Relaxed structures from a DFT study of H2 adsorbed on bare CoSi2(111), ending in a Si-Co-Si trilayer

They can include metastable forms and reference structures, such as a clean host or a free molecule. Learned potentials proposed many of the starting structures, and made any amorphous part.

A slab (Co27H2Si54), relaxed in r2SCAN+rVV10 with the first 27 atoms held:
83
Lattice="11.2586 0 0 -5.6293 9.7502 0 0 0 25" pbc="T T F"
Si 0 0 5
Si 3.753 0 5
Si 7.506 0 5
Si -1.876 3.25 5
Si 1.876 3.25 5
Si 5.629 3.25 5
Si -3.753 6.5 5
Si 0 6.5 5
Si 3.753 6.5 5
Co 0 2.167 5.766
Co 3.753 2.167 5.766
Co 7.506 2.167 5.766
Co -1.876 5.417 5.766
Co 1.876 5.417 5.766
Co 5.629 5.417 5.766
Co -3.753 8.667 5.766
Co 0 8.667 5.766
Co 3.753 8.667 5.766
Si 1.876 1.083 6.532
Si 5.629 1.083 6.532
Si 9.382 1.083 6.532
Si 0 4.333 6.532
Si 3.753 4.333 6.532
Si 7.506 4.333 6.532
Si -1.876 7.583 6.532
Si 1.876 7.583 6.532
Si 5.629 7.583 6.532
Si 0.005 2.163 8.041
Si 3.758 2.163 8.041
Si 7.511 2.163 8.041
Si -1.871 5.413 8.042
Si 1.882 5.413 8.041
Si 5.635 5.413 8.041
Si -3.748 8.664 8.041
Si 0.006 8.664 8.042
Si 3.758 8.664 8.041
Co 1.881 1.08 8.844
Co 5.635 1.08 8.844
Co 9.387 1.08 8.844
Co 0.005 4.33 8.844
Co 3.758 4.33 8.844
Co 7.511 4.33 8.844
Co -1.871 7.58 8.844
Co 1.882 7.58 8.844
Co 5.634 7.58 8.844
Si -1.872 3.247 9.636
Si 1.881 3.247 9.636
Si 5.634 3.247 9.636
Si -3.748 6.497 9.634
Si 0.005 6.497 9.634
Si 3.758 6.497 9.635
Si -5.625 9.747 9.636
Si -1.872 9.747 9.635
Si 1.881 9.747 9.635
Si 1.887 1.077 11.139
Si 5.64 1.077 11.139
Si 9.393 1.077 11.139
Si 0.011 4.326 11.139
Si 3.764 4.327 11.139
Si 7.516 4.327 11.139
Si -1.866 7.577 11.139
Si 1.887 7.577 11.139
Si 5.64 7.577 11.139
Co -1.867 3.244 11.931
Co 1.886 3.244 11.931
Co 5.638 3.244 11.931
Co -3.744 6.494 11.929
Co 0.009 6.494 11.929
Co 3.762 6.494 11.931
Co -5.62 9.745 11.931
Co -1.867 9.744 11.93
Co 1.886 9.745 11.931
Si 0.006 2.163 12.588
Si 3.759 2.162 12.588
Si 7.512 2.163 12.588
Si -1.87 5.413 12.587
Si 1.882 5.413 12.587
Si 5.636 5.413 12.588
Si -3.747 8.663 12.587
Si 0.007 8.663 12.586
Si 3.759 8.663 12.588
H -1.879 7.875 15.477
H -1.839 7.615 16.173

A slab (Co27H2Si54), relaxed in r2SCAN+rVV10 with the first 27 atoms held:
83
Lattice="11.2586 0 0 -5.6293 9.7502 0 0 0 25" pbc="T T F"
Si 0 0 5
Si 3.753 0 5
Si 7.506 0 5
Si -1.876 3.25 5
Si 1.876 3.25 5
Si 5.629 3.25 5
Si -3.753 6.5 5
Si 0 6.5 5
Si 3.753 6.5 5
Co 0 2.167 5.766
Co 3.753 2.167 5.766
Co 7.506 2.167 5.766
Co -1.876 5.417 5.766
Co 1.876 5.417 5.766
Co 5.629 5.417 5.766
Co -3.753 8.667 5.766
Co 0 8.667 5.766
Co 3.753 8.667 5.766
Si 1.876 1.083 6.532
Si 5.629 1.083 6.532
Si 9.382 1.083 6.532
Si 0 4.333 6.532
Si 3.753 4.333 6.532
Si 7.506 4.333 6.532
Si -1.876 7.583 6.532
Si 1.876 7.583 6.532
Si 5.629 7.583 6.532
Si 0.005 2.163 8.041
Si 3.758 2.163 8.041
Si 7.511 2.163 8.041
Si -1.871 5.413 8.041
Si 1.881 5.413 8.041
Si 5.635 5.412 8.042
Si -3.747 8.664 8.042
Si 0.005 8.664 8.041
Si 3.758 8.664 8.042
Co 1.881 1.08 8.844
Co 5.634 1.08 8.844
Co 9.387 1.08 8.844
Co 0.005 4.33 8.844
Co 3.758 4.329 8.844
Co 7.511 4.329 8.844
Co -1.871 7.58 8.844
Co 1.881 7.58 8.844
Co 5.634 7.58 8.844
Si -1.872 3.247 9.636
Si 1.881 3.246 9.636
Si 5.634 3.246 9.636
Si -3.748 6.497 9.634
Si 0.005 6.497 9.636
Si 3.757 6.496 9.633
Si -5.625 9.747 9.636
Si -1.872 9.747 9.636
Si 1.881 9.747 9.636
Si 1.886 1.076 11.139
Si 5.639 1.076 11.139
Si 9.393 1.076 11.139
Si 0.01 4.326 11.14
Si 3.763 4.326 11.139
Si 7.516 4.326 11.139
Si -1.866 7.577 11.139
Si 1.886 7.577 11.139
Si 5.64 7.577 11.139
Co -1.867 3.244 11.932
Co 1.885 3.244 11.932
Co 5.638 3.244 11.931
Co -3.744 6.494 11.928
Co 0.009 6.494 11.931
Co 3.762 6.494 11.927
Co -5.621 9.743 11.932
Co -1.867 9.744 11.931
Co 1.885 9.744 11.931
Si 0.006 2.162 12.589
Si 3.758 2.162 12.588
Si 7.512 2.162 12.588
Si -1.871 5.412 12.588
Si 1.883 5.412 12.587
Si 5.635 5.412 12.585
Si -3.747 8.662 12.588
Si 0.006 8.662 12.588
Si 3.758 8.662 12.586
H 5.564 7.739 15.36
H 5.484 7.391 16.012

A slab (Co27H2Si54), relaxed in r2SCAN+rVV10 with the first 27 atoms held:
83
Lattice="11.2586 0 0 -5.6293 9.7502 0 0 0 25" pbc="T T F"
Si 0 0 5
Si 3.753 0 5
Si 7.506 0 5
Si -1.876 3.25 5
Si 1.876 3.25 5
Si 5.629 3.25 5
Si -3.753 6.5 5
Si 0 6.5 5
Si 3.753 6.5 5
Co 0 2.167 5.766
Co 3.753 2.167 5.766
Co 7.506 2.167 5.766
Co -1.876 5.417 5.766
Co 1.876 5.417 5.766
Co 5.629 5.417 5.766
Co -3.753 8.667 5.766
Co 0 8.667 5.766
Co 3.753 8.667 5.766
Si 1.876 1.083 6.532
Si 5.629 1.083 6.532
Si 9.382 1.083 6.532
Si 0 4.333 6.532
Si 3.753 4.333 6.532
Si 7.506 4.333 6.532
Si -1.876 7.583 6.532
Si 1.876 7.583 6.532
Si 5.629 7.583 6.532
Si 0.005 2.163 8.041
Si 3.758 2.163 8.042
Si 7.511 2.163 8.042
Si -1.871 5.413 8.041
Si 1.881 5.413 8.041
Si 5.635 5.413 8.041
Si -3.748 8.663 8.041
Si 0.005 8.663 8.042
Si 3.758 8.663 8.041
Co 1.881 1.08 8.844
Co 5.634 1.08 8.844
Co 9.388 1.08 8.844
Co 0.005 4.33 8.844
Co 3.758 4.33 8.844
Co 7.511 4.33 8.844
Co -1.871 7.58 8.844
Co 1.882 7.58 8.844
Co 5.635 7.58 8.844
Si -1.871 3.247 9.636
Si 1.881 3.247 9.635
Si 5.634 3.247 9.634
Si -3.748 6.497 9.636
Si 0.005 6.497 9.636
Si 3.758 6.497 9.636
Si -5.624 9.747 9.636
Si -1.872 9.747 9.635
Si 1.881 9.747 9.634
Si 1.887 1.077 11.139
Si 5.64 1.077 11.139
Si 9.393 1.077 11.139
Si 0.01 4.327 11.139
Si 3.763 4.327 11.139
Si 7.517 4.327 11.139
Si -1.866 7.577 11.139
Si 1.887 7.577 11.139
Si 5.64 7.577 11.139
Co -1.867 3.244 11.931
Co 1.885 3.244 11.931
Co 5.638 3.244 11.928
Co -3.744 6.495 11.931
Co 0.009 6.494 11.931
Co 3.762 6.494 11.931
Co -5.62 9.744 11.931
Co -1.867 9.745 11.93
Co 1.886 9.744 11.928
Si 0.006 2.163 12.588
Si 3.759 2.163 12.587
Si 7.512 2.163 12.587
Si -1.87 5.413 12.588
Si 1.883 5.413 12.588
Si 5.636 5.412 12.588
Si -3.746 8.663 12.588
Si 0.006 8.662 12.587
Si 3.759 8.663 12.588
H 5.465 0.975 15.377
H 5.666 1.087 16.084

A slab (Co27H2Si54), relaxed in r2SCAN+rVV10 with the first 27 atoms held:
83
Lattice="11.2586 0 0 -5.6293 9.7502 0 0 0 25" pbc="T T F"
Si 0 0 5
Si 3.753 0 5
Si 7.506 0 5
Si -1.876 3.25 5
Si 1.876 3.25 5
Si 5.629 3.25 5
Si -3.753 6.5 5
Si 0 6.5 5
Si 3.753 6.5 5
Co 0 2.167 5.766
Co 3.753 2.167 5.766
Co 7.506 2.167 5.766
Co -1.876 5.417 5.766
Co 1.876 5.417 5.766
Co 5.629 5.417 5.766
Co -3.753 8.667 5.766
Co 0 8.667 5.766
Co 3.753 8.667 5.766
Si 1.876 1.083 6.532
Si 5.629 1.083 6.532
Si 9.382 1.083 6.532
Si 0 4.333 6.532
Si 3.753 4.333 6.532
Si 7.506 4.333 6.532
Si -1.876 7.583 6.532
Si 1.876 7.583 6.532
Si 5.629 7.583 6.532
Si -0.003 2.188 8.049
Si 3.757 2.165 8.037
Si 7.51 2.171 8.036
Si -1.874 5.415 8.027
Si 1.878 5.416 8.03
Si 5.638 5.413 8.036
Si -3.733 8.649 8.049
Si 0.004 8.664 8.03
Si 3.736 8.652 8.053
Co 1.876 1.079 8.825
Co 5.635 1.079 8.83
Co 9.38 1.084 8.838
Co 3.756 4.335 8.83
Co 7.516 4.335 8.839
Co 5.634 7.575 8.838
Co 0 4.362 8.868
Co -1.848 7.563 8.868
Co 1.853 7.565 8.885
Si 1.879 3.249 9.618
Si -1.872 3.251 9.645
Si 5.637 3.25 9.617
Si -3.746 6.498 9.646
Si 3.756 6.497 9.638
Si -1.873 9.747 9.617
Si 1.879 9.748 9.638
Si 5.628 9.746 9.62
Si 0.002 6.497 9.716
Si 1.876 1.075 11.12
Si 5.637 1.117 11.107
Si 9.378 1.078 11.136
Si 3.793 4.31 11.107
Si 7.511 4.328 11.126
Si 5.63 7.569 11.136
Si 0.01 4.353 11.159
Si -1.848 7.571 11.159
Si 1.858 7.565 11.189
Co 3.761 0.004 11.9
Co -1.857 3.246 11.944
Co 1.889 3.246 11.9
Co 5.647 3.253 11.917
Co -3.74 6.509 11.945
Co 3.747 6.487 11.931
Co 1.868 9.742 11.931
Co 5.626 9.742 11.911
Co -0.015 6.486 12.246
Si 0.018 2.15 12.573
Si 3.762 2.17 12.577
Si 7.513 2.167 12.597
Si 1.961 5.344 12.598
Si -1.96 5.362 12.621
Si 5.636 5.418 12.597
Si -3.756 8.687 12.574
Si 3.758 8.666 12.58
Si -0.016 8.771 12.6
H 0.621 5.793 13.504
H -0.307 7.382 13.501

A slab (Co27H2Si54), relaxed in rev-vdW-DF2 with the first 27 atoms held:
83
Lattice="11.3464 0 0 -5.6732 9.8263 0 0 0 25.195" pbc="T T F"
Si 0 0 5.039
Si 3.782 0 5.039
Si 7.564 0 5.039
Si -1.891 3.275 5.039
Si 1.891 3.275 5.039
Si 5.673 3.275 5.039
Si -3.782 6.551 5.039
Si 0 6.551 5.039
Si 3.782 6.551 5.039
Co 0 2.184 5.811
Co 3.782 2.184 5.811
Co 7.565 2.184 5.811
Co -1.891 5.459 5.811
Co 1.891 5.459 5.811
Co 5.673 5.459 5.811
Co -3.782 8.735 5.811
Co 0 8.735 5.811
Co 3.782 8.735 5.811
Si 1.891 1.091 6.583
Si 5.673 1.091 6.583
Si 9.455 1.091 6.583
Si 0 4.367 6.583
Si 3.782 4.367 6.583
Si 7.564 4.367 6.583
Si -1.891 7.642 6.583
Si 1.891 7.642 6.583
Si 5.673 7.642 6.583
Si 0.004 2.181 8.102
Si 3.786 2.181 8.102
Si 7.569 2.181 8.102
Si -1.887 5.456 8.103
Si 1.896 5.456 8.103
Si 5.678 5.456 8.103
Si -3.778 8.732 8.102
Si 0.004 8.732 8.103
Si 3.787 8.732 8.103
Co 1.895 1.089 8.916
Co 5.677 1.089 8.916
Co 9.46 1.089 8.916
Co 0.005 4.364 8.916
Co 3.787 4.364 8.916
Co 7.569 4.364 8.917
Co -1.887 7.639 8.916
Co 1.895 7.64 8.916
Co 5.678 7.64 8.916
Si -1.887 3.273 9.726
Si 1.896 3.272 9.726
Si 5.678 3.272 9.726
Si -3.778 6.548 9.726
Si 0.004 6.548 9.725
Si 3.787 6.548 9.725
Si -5.669 9.823 9.726
Si -1.887 9.823 9.726
Si 1.896 9.823 9.725
Si 1.9 1.086 11.232
Si 5.683 1.086 11.232
Si 9.464 1.086 11.232
Si 0.009 4.361 11.232
Si 3.792 4.361 11.232
Si 7.574 4.361 11.232
Si -1.882 7.636 11.232
Si 1.9 7.637 11.232
Si 5.683 7.637 11.232
Co -1.883 3.27 12.038
Co 1.899 3.27 12.038
Co 5.681 3.27 12.038
Co -3.774 6.546 12.038
Co 0.008 6.546 12.037
Co 3.79 6.546 12.037
Co -5.665 9.821 12.038
Co -1.884 9.821 12.038
Co 1.899 9.821 12.037
Si 0.005 2.18 12.727
Si 3.787 2.18 12.727
Si 7.569 2.18 12.727
Si -1.886 5.456 12.728
Si 1.896 5.455 12.726
Si 5.677 5.456 12.727
Si -3.777 8.731 12.727
Si 0.004 8.732 12.726
Si 3.788 8.732 12.726
H 1.902 7.638 15.577
H 1.907 7.633 16.329

A slab (Co27H2Si54), relaxed in vdW-DF2 with the first 27 atoms held:
83
Lattice="11.6053 0 0 -5.8027 10.0505 0 0 0 25.77" pbc="T T F"
Si 0 0 5.154
Si 3.869 0 5.154
Si 7.737 0 5.154
Si -1.934 3.35 5.154
Si 1.934 3.35 5.154
Si 5.802 3.35 5.154
Si -3.869 6.7 5.154
Si 0 6.7 5.154
Si 3.869 6.7 5.154
Co 0 2.234 5.944
Co 3.869 2.234 5.944
Co 7.737 2.234 5.944
Co -1.934 5.584 5.944
Co 1.934 5.584 5.944
Co 5.802 5.584 5.944
Co -3.869 8.934 5.944
Co 0 8.934 5.944
Co 3.869 8.934 5.944
Si 1.934 1.116 6.733
Si 5.802 1.116 6.733
Si 9.671 1.116 6.733
Si 0 4.466 6.733
Si 3.869 4.466 6.733
Si 7.737 4.466 6.733
Si -1.934 7.817 6.733
Si 1.934 7.817 6.733
Si 5.802 7.817 6.733
Si 0.006 2.23 8.281
Si 3.874 2.23 8.281
Si 7.743 2.23 8.281
Si -1.929 5.58 8.281
Si 1.939 5.58 8.281
Si 5.808 5.58 8.281
Si -3.863 8.93 8.281
Si 0.005 8.931 8.281
Si 3.874 8.93 8.281
Co 1.94 1.113 9.125
Co 5.808 1.114 9.125
Co 9.677 1.113 9.125
Co 0.005 4.463 9.125
Co 3.873 4.463 9.125
Co 7.742 4.464 9.125
Co -1.929 7.813 9.125
Co 1.939 7.814 9.124
Co 5.808 7.814 9.125
Si -1.93 3.347 9.968
Si 1.939 3.346 9.968
Si 5.807 3.347 9.968
Si -3.863 6.697 9.968
Si 0.005 6.697 9.967
Si 3.874 6.697 9.966
Si -5.797 10.047 9.968
Si -1.929 10.047 9.967
Si 1.939 10.047 9.967
Si 1.946 1.109 11.5
Si 5.815 1.109 11.501
Si 9.683 1.109 11.501
Si 0.012 4.46 11.501
Si 3.88 4.46 11.501
Si 7.749 4.46 11.501
Si -1.922 7.81 11.501
Si 1.946 7.81 11.5
Si 5.814 7.81 11.501
Co -1.924 3.344 12.324
Co 1.944 3.343 12.324
Co 5.813 3.344 12.324
Co -3.858 6.694 12.325
Co 0.011 6.694 12.323
Co 3.878 6.694 12.322
Co -5.792 10.044 12.324
Co -1.925 10.044 12.323
Co 1.945 10.044 12.323
Si 0.005 2.23 13.053
Si 3.874 2.23 13.053
Si 7.742 2.229 13.054
Si -1.928 5.58 13.054
Si 1.94 5.579 13.052
Si 5.807 5.58 13.053
Si -3.863 8.93 13.053
Si 0.004 8.931 13.053
Si 3.875 8.931 13.052
H 1.877 7.824 15.89
H 1.994 7.792 16.617

A slab (Co27H2Si54), relaxed in rev-vdW-DF2 with the first 27 atoms held:
83
Lattice="11.3464 0 0 -5.6732 9.8263 0 0 0 25.195" pbc="T T F"
Si 0 0 5.039
Si 3.782 0 5.039
Si 7.564 0 5.039
Si -1.891 3.275 5.039
Si 1.891 3.275 5.039
Si 5.673 3.275 5.039
Si -3.782 6.551 5.039
Si 0 6.551 5.039
Si 3.782 6.551 5.039
Co 0 2.184 5.811
Co 3.782 2.184 5.811
Co 7.565 2.184 5.811
Co -1.891 5.459 5.811
Co 1.891 5.459 5.811
Co 5.673 5.459 5.811
Co -3.782 8.735 5.811
Co 0 8.735 5.811
Co 3.782 8.735 5.811
Si 1.891 1.091 6.583
Si 5.673 1.091 6.583
Si 9.455 1.091 6.583
Si 0 4.367 6.583
Si 3.782 4.367 6.583
Si 7.564 4.367 6.583
Si -1.891 7.642 6.583
Si 1.891 7.642 6.583
Si 5.673 7.642 6.583
Si -0.005 2.205 8.111
Si 3.783 2.181 8.098
Si 7.568 2.188 8.097
Si -1.889 5.458 8.09
Si 1.892 5.458 8.092
Si 5.681 5.456 8.097
Si -3.764 8.716 8.11
Si 0.003 8.731 8.092
Si 3.764 8.72 8.114
Co 1.887 1.086 8.895
Co 5.678 1.088 8.901
Co 9.453 1.092 8.91
Co -0.001 4.396 8.942
Co 3.784 4.368 8.901
Co 7.574 4.37 8.911
Co -1.863 7.623 8.942
Co 5.677 7.635 8.91
Co 1.867 7.625 8.958
Si -1.886 3.275 9.733
Si 1.893 3.273 9.704
Si 5.682 3.276 9.702
Si -3.776 6.549 9.733
Si 3.785 6.549 9.725
Si -1.889 9.823 9.703
Si 1.893 9.824 9.726
Si 5.672 9.822 9.711
Si 0.001 6.547 9.804
Si 1.889 1.083 11.209
Si 5.679 1.129 11.196
Si 9.448 1.086 11.227
Si 3.824 4.342 11.196
Si 7.569 4.363 11.217
Si 5.671 7.628 11.228
Si 0.009 4.391 11.255
Si -1.86 7.629 11.255
Si 1.864 7.62 11.286
Co 3.789 0.005 12.003
Co -1.872 3.27 12.048
Co 1.902 3.271 12.003
Co 5.691 3.28 12.023
Co 3.772 6.537 12.035
Co -3.77 6.563 12.05
Co 1.879 9.816 12.036
Co 5.668 9.818 12.02
Co -0.022 6.534 12.351
Si 0.018 2.166 12.707
Si 3.79 2.187 12.708
Si 7.572 2.183 12.729
Si 1.982 5.38 12.733
Si 5.678 5.462 12.728
Si 3.786 8.734 12.715
Si -3.787 8.757 12.708
Si -0.019 8.85 12.736
Si -1.984 5.401 12.753
H 0.627 5.838 13.623
H -0.314 7.443 13.619

A slab (Co27H2Si54), relaxed in vdW-DF2 with the first 27 atoms held:
83
Lattice="11.6053 0 0 -5.8027 10.0505 0 0 0 25.77" pbc="T T F"
Si 0 0 5.154
Si 3.869 0 5.154
Si 7.737 0 5.154
Si -1.934 3.35 5.154
Si 1.934 3.35 5.154
Si 5.802 3.35 5.154
Si -3.869 6.7 5.154
Si 0 6.7 5.154
Si 3.869 6.7 5.154
Co 0 2.234 5.944
Co 3.869 2.234 5.944
Co 7.737 2.234 5.944
Co -1.934 5.584 5.944
Co 1.934 5.584 5.944
Co 5.802 5.584 5.944
Co -3.869 8.934 5.944
Co 0 8.934 5.944
Co 3.869 8.934 5.944
Si 1.934 1.116 6.733
Si 5.802 1.116 6.733
Si 9.671 1.116 6.733
Si 0 4.466 6.733
Si 3.869 4.466 6.733
Si 7.737 4.466 6.733
Si -1.934 7.817 6.733
Si 1.934 7.817 6.733
Si 5.802 7.817 6.733
Si 3.867 2.228 8.277
Si 7.745 2.239 8.275
Si -0.005 2.256 8.29
Si -1.929 5.583 8.268
Si 1.94 5.581 8.27
Si 5.814 5.581 8.275
Si -3.848 8.913 8.29
Si 0.005 8.933 8.27
Si 3.849 8.917 8.295
Co 1.926 1.108 9.101
Co 5.809 1.114 9.105
Co 9.67 1.116 9.12
Co 3.874 4.467 9.105
Co 7.751 4.471 9.12
Co 5.808 7.809 9.12
Co 0.002 4.497 9.152
Co -1.903 7.797 9.152
Co 1.909 7.797 9.175
Si 3.868 -0.001 9.94
Si 1.938 3.344 9.94
Si 5.815 3.352 9.935
Si 7.74 -0.001 9.968
Si -1.926 3.349 9.975
Si -3.861 6.701 9.976
Si 3.874 6.698 9.966
Si 5.801 10.045 9.961
Si 0 6.695 10.069
Si 1.931 1.105 11.476
Si 9.658 1.105 11.499
Si 5.811 1.169 11.45
Si 3.927 4.431 11.45
Si 0.018 4.5 11.525
Si 7.752 4.466 11.485
Si -1.889 7.804 11.525
Si 5.795 7.796 11.499
Si 1.897 7.786 11.565
Co 3.881 0.008 12.284
Co -1.904 3.342 12.336
Co 1.953 3.347 12.284
Co 5.834 3.359 12.302
Co -3.851 6.72 12.336
Co 3.847 6.678 12.323
Co 1.911 10.031 12.325
Co 5.795 10.039 12.315
Co -0.037 6.673 12.653
Si 0.026 2.209 13.03
Si 3.883 2.24 13.022
Si 7.752 2.229 13.05
Si 5.808 5.594 13.047
Si 3.871 8.932 13.039
Si -3.875 8.965 13.03
Si -2.047 5.513 13.083
Si 2.04 5.481 13.079
Si -0.032 9.073 13.083
H 0.737 5.981 13.931
H -0.26 7.688 13.929
